Relaxed structures: In0.0625Ga0.9375P0.1875Sb0.8125/CdSe on Cd0.75Mg0.25Se(110)

Each layer is strained to the substrate's lattice, and an alloy is one quasirandom cell.

Bulk In0.0625Ga0.9375P0.1875Sb0.8125, strained in its (110) plane (In0.0625Ga0.9375P0.1875Sb0.8125), relaxed in r2SCAN+rVV10:
{"group": "Pm", "cell": {"a": 8.458, "b": 8.584, "c": 12.14, "beta": 90.0}, "sites": [["Ga", "1a", 0.1439, 0, 0.009], ["Ga", "1a", 0.1448, 0, 0.5056], ["Ga", "1a", 0.605, 0, 0.506], ["Ga", "1a", 0.6067, 0, 0.009], ["Ga", "1b", 0.1287, 0.5, 0.4963], ["Ga", "1b", 0.6041, 0.5, 0.0072], ["Ga", "1b", 0.6218, 0.5, 0.4964], ["Ga", "2c", 0.3768, 0.2307, 0.7381], ["Ga", "2c", 0.3778, 0.2485, 0.2337], ["Ga", "2c", 0.872, 0.2473, 0.7536], ["Ga", "2c", 0.8739, 0.245, 0.2542], ["In", "1b", 0.1442, 0.5, 0.0054], ["P", "1a", 0.3756, 0, 0.1252], ["P", "1a", 0.3764, 0, 0.6229], ["P", "1b", 0.3857, 0.5, 0.1315], ["Sb", "1a", 0.8731, 0, 0.6234], ["Sb", "1a", 0.8753, 0, 0.1248], ["Sb", "1b", 0.3753, 0.5, 0.626], ["Sb", "1b", 0.8649, 0.5, 0.1316], ["Sb", "1b", 0.875, 0.5, 0.6256], ["Sb", "2c", 0.1328, 0.2368, 0.8718], ["Sb", "2c", 0.1338, 0.2473, 0.3723], ["Sb", "2c", 0.6154, 0.2473, 0.8788], ["Sb", "2c", 0.6172, 0.2455, 0.3745]]}

Bulk CdSe, strained in its (110) plane (CdSe), relaxed in r2SCAN+rVV10:
{"group": "Imm2", "cell": {"a": 4.292, "b": 4.36, "c": 6.07}, "sites": [["Cd", "2a", 0, 0, 0.0017], ["Se", "2b", 0, 0.5, 0.2483]]}

A superlattice of the two layers (32 Cd, 30 Ga, 2 In, 6 P, 26 Sb and 32 Se atoms), relaxed in r2SCAN:
128
Lattice="8.5843 0 0 0 12.14 0 0 0 34.3552" pbc="T T T"
Sb 2.177 4.645 1.113
Sb 6.408 4.645 1.113
Ga 0 6.113 1.099
Sb 2.273 10.734 1.095
Sb 6.311 10.734 1.095
In 0 0.158 1.272
Ga 4.292 0.237 1.259
Ga 4.292 6.224 1.298
Sb 0 7.792 3.112
P 4.292 1.712 3.159
P 0 1.781 3.24
Ga 2.154 3.029 3.204
Ga 6.43 3.029 3.204
P 4.292 7.752 3.169
Ga 2.311 9.161 3.186
Ga 6.273 9.161 3.186
Ga 0 0.267 5.092
Ga 4.292 0.285 5.103
Ga 4.292 6.323 5.1
Sb 2.183 4.727 5.234
Sb 6.402 4.727 5.234
Ga 0 6.212 5.208
Sb 2.168 10.845 5.219
Sb 6.416 10.845 5.219
Sb 0 1.779 7.297
Sb 4.292 1.695 7.374
Ga 2.188 3.267 7.405
Ga 6.396 3.267 7.405
Sb 0 7.778 7.361
Sb 4.292 7.752 7.363
Ga 2.169 9.33 7.389
Ga 6.415 9.33 7.389
Ga 0 6.212 9.507
Ga 4.292 0.292 9.642
Sb 2.169 4.708 9.603
Sb 6.416 4.708 9.603
Sb 2.259 10.763 9.599
Sb 6.325 10.763 9.599
In 0 0.248 9.656
Ga 4.292 6.324 9.652
P 4.292 1.714 11.586
P 4.292 7.741 11.605
Sb 0 7.776 11.601
P 0 1.79 11.69
Ga 2.158 3.031 11.678
Ga 6.427 3.031 11.678
Ga 2.31 9.142 11.674
Ga 6.275 9.142 11.674
Ga 0 0.287 13.526
Ga 4.292 0.32 13.525
Ga 4.292 6.336 13.533
Sb 2.185 4.723 13.733
Sb 6.399 4.723 13.733
Ga 0 6.2 13.68
Sb 2.17 10.875 13.685
Sb 6.414 10.875 13.685
Sb 0 1.679 15.783
Sb 4.292 1.657 15.803
Sb 0 7.751 15.814
Sb 4.292 7.767 15.753
Ga 2.143 9.282 15.814
Ga 6.441 9.282 15.814
Ga 2.164 3.177 15.871
Ga 6.42 3.177 15.871
Cd 4.292 6.025 17.902
Cd 4.292 12.046 17.932
Cd 0 12.079 17.923
Se 2.147 4.417 18.005
Se 6.438 4.417 18.005
Cd 0 6.027 17.966
Se 2.138 10.461 17.989
Se 6.447 10.461 17.989
Se 0 1.308 20.206
Se 4.292 1.3 20.202
Cd 2.149 2.837 20.167
Cd 6.435 2.837 20.167
Se 0 7.38 20.246
Se 4.292 7.374 20.2
Cd 2.147 8.906 20.168
Cd 6.437 8.906 20.168
Se 2.15 4.346 22.345
Se 6.435 4.346 22.345
Se 2.148 10.421 22.342
Se 6.436 10.421 22.343
Cd 0 5.878 22.42
Cd 4.292 5.891 22.393
Cd 0 11.959 22.391
Cd 4.292 11.964 22.399
Cd 2.149 2.857 24.528
Cd 6.435 2.857 24.528
Cd 2.149 8.928 24.524
Cd 6.435 8.928 24.524
Se 0 1.319 24.564
Se 4.292 1.312 24.581
Se 0 7.389 24.581
Se 4.292 7.382 24.574
Se 2.15 4.354 26.709
Se 6.434 4.354 26.709
Se 2.148 10.43 26.704
Se 6.436 10.43 26.704
Cd 0 5.89 26.765
Cd 4.292 5.903 26.777
Cd 0 11.967 26.752
Cd 4.292 11.972 26.779
Se 0 1.311 28.94
Cd 2.152 2.842 28.869
Cd 6.432 2.842 28.869
Se 0 7.4 28.934
Cd 2.148 8.935 28.872
Cd 6.436 8.935 28.872
Se 4.292 1.296 28.985
Se 4.292 7.396 28.965
Se 2.15 4.38 31.018
Se 6.434 4.38 31.018
Cd 0 5.903 31.122
Se 2.14 10.417 31.061
Se 6.444 10.417 31.061
Cd 0 11.967 31.145
Cd 4.292 5.905 31.169
Cd 4.292 11.94 31.192
Se 0 1.438 33.267
Cd 2.178 2.992 33.261
Cd 6.406 2.992 33.261
Se 0 7.413 33.325
Cd 2.168 9.007 33.3
Cd 6.416 9.007 33.3
Se 4.292 1.364 33.374
Se 4.292 7.378 33.416
